Relaxed crystal structures

W3O6(BO3)2 (Cm), relaxed in r2SCAN:
{"group": "Cm", "cell": {"a": 8.29, "b": 14.604, "c": 3.91, "beta": 97.51}, "sites": [["W", "2a", 0, 0, 0], ["W", "4b", 0.1116, 0.3742, 0.8894], ["B", "4b", 0.238, 0.1654, 0.8633], ["O", "2a", 0.0016, 0, 0.4476], ["O", "2a", 0.5621, 0, 0.823], ["O", "4b", 0.1105, 0.3739, 0.3365], ["O", "4b", 0.157, 0.0933, 0.9826], ["O", "4b", 0.1696, 0.25, 0.8499], ["O", "4b", 0.3321, 0.4116, 0.8989], ["O", "4b", 0.388, 0.1537, 0.7653]]}

Mo3O6(BO3)2 (Cm), relaxed in r2SCAN:
{"group": "Cm", "cell": {"a": 8.197, "b": 14.528, "c": 4.035, "beta": 98.54}, "sites": [["Mo", "2a", 0, 0, 0.018], ["Mo", "4b", 0.1089, 0.3744, 0.9024], ["B", "4b", 0.2355, 0.1651, 0.8592], ["O", "2a", 0.0016, 0, 0.4405], ["O", "2a", 0.56, 0, 0.8186], ["O", "4b", 0.1077, 0.3745, 0.3231], ["O", "4b", 0.1577, 0.0933, 0.9873], ["O", "4b", 0.1662, 0.2503, 0.8475], ["O", "4b", 0.3307, 0.4118, 0.8981], ["O", "4b", 0.3836, 0.1528, 0.7512]]}

W2B2O9 (Cmm2), relaxed in r2SCAN:
{"group": "Cmm2", "cell": {"a": 7.189, "b": 15.069, "c": 3.949}, "sites": [["W", "4c", 0.25, 0.25, 0.06], ["O", "4c", 0.25, 0.25, 0.5006], ["O", "4e", 0, 0.2875, -0.0009], ["O", "8f", 0.1636, 0.1321, -0.0141], ["B", "4e", 0, 0.087, 0.9453], ["O", "2a", 0, 0, 0.8618]]}

W3O6(BO3)2 (P1), relaxed in r2SCAN:
{"group": "P1", "cell": {"a": 10.928, "b": 6.073, "c": 3.899, "alpha": 90.86, "beta": 90.31, "gamma": 74.02}, "sites": [["W", "1a", 0.009, 0, 0.061], ["W", "1a", 0.3249, 0.0957, 0.0551], ["W", "1a", 0.6852, 0.9377, 0.0534], ["O", "1a", 0.0159, 0.0074, 0.5099], ["O", "1a", 0.3344, 0.0919, 0.5043], ["O", "1a", 0.6943, 0.935, 0.5031], ["O", "1a", 0.1539, 0.1434, 0.0115], ["O", "1a", 0.8773, 0.878, 1.0044], ["O", "1a", 0.5145, 0.0114, 0.0008], ["O", "1a", 0.898, 0.3024, 0.002], ["O", "1a", 0.1382, 0.72, 0.9884], ["O", "1a", 0.691, 0.2471, 0.0033], ["O", "1a", 0.3448, 0.7752, 0.9831], ["O", "1a", 0.7141, 0.62, 0.9917], ["O", "1a", 0.3198, 0.4041, -0.0031], ["B", "1a", 0.7689, 0.3888, -0.0036], ["B", "1a", 0.2675, 0.6344, 0.9854]]}

W3O6(BO3)2 (P1), relaxed in PBEsol:
{"group": "P1", "cell": {"a": 10.899, "b": 6.092, "c": 3.889, "alpha": 90.38, "beta": 90.13, "gamma": 74.27}, "sites": [["W", "1a", 0.012, 0, 0.051], ["W", "1a", 0.3299, 0.0869, 0.0427], ["W", "1a", 0.6893, 0.9326, 0.043], ["O", "1a", 0.0163, 0.0044, 0.5038], ["O", "1a", 0.3363, 0.0849, 0.4966], ["O", "1a", 0.6945, 0.9309, 0.4971], ["O", "1a", 0.1553, 0.1342, -0.0002], ["O", "1a", 0.8765, 0.8784, -0.0034], ["O", "1a", 0.5153, 0.0066, -0.0088], ["O", "1a", 0.8987, 0.299, -0.0077], ["O", "1a", 0.1366, 0.7146, 0.9851], ["O", "1a", 0.6908, 0.2438, -0.007], ["O", "1a", 0.3442, 0.769, 0.9816], ["O", "1a", 0.715, 0.6165, 0.9889], ["O", "1a", 0.3184, 0.3978, 0.9882], ["B", "1a", 0.7692, 0.3856, 0.9884], ["B", "1a", 0.2661, 0.6281, 0.9809]]}
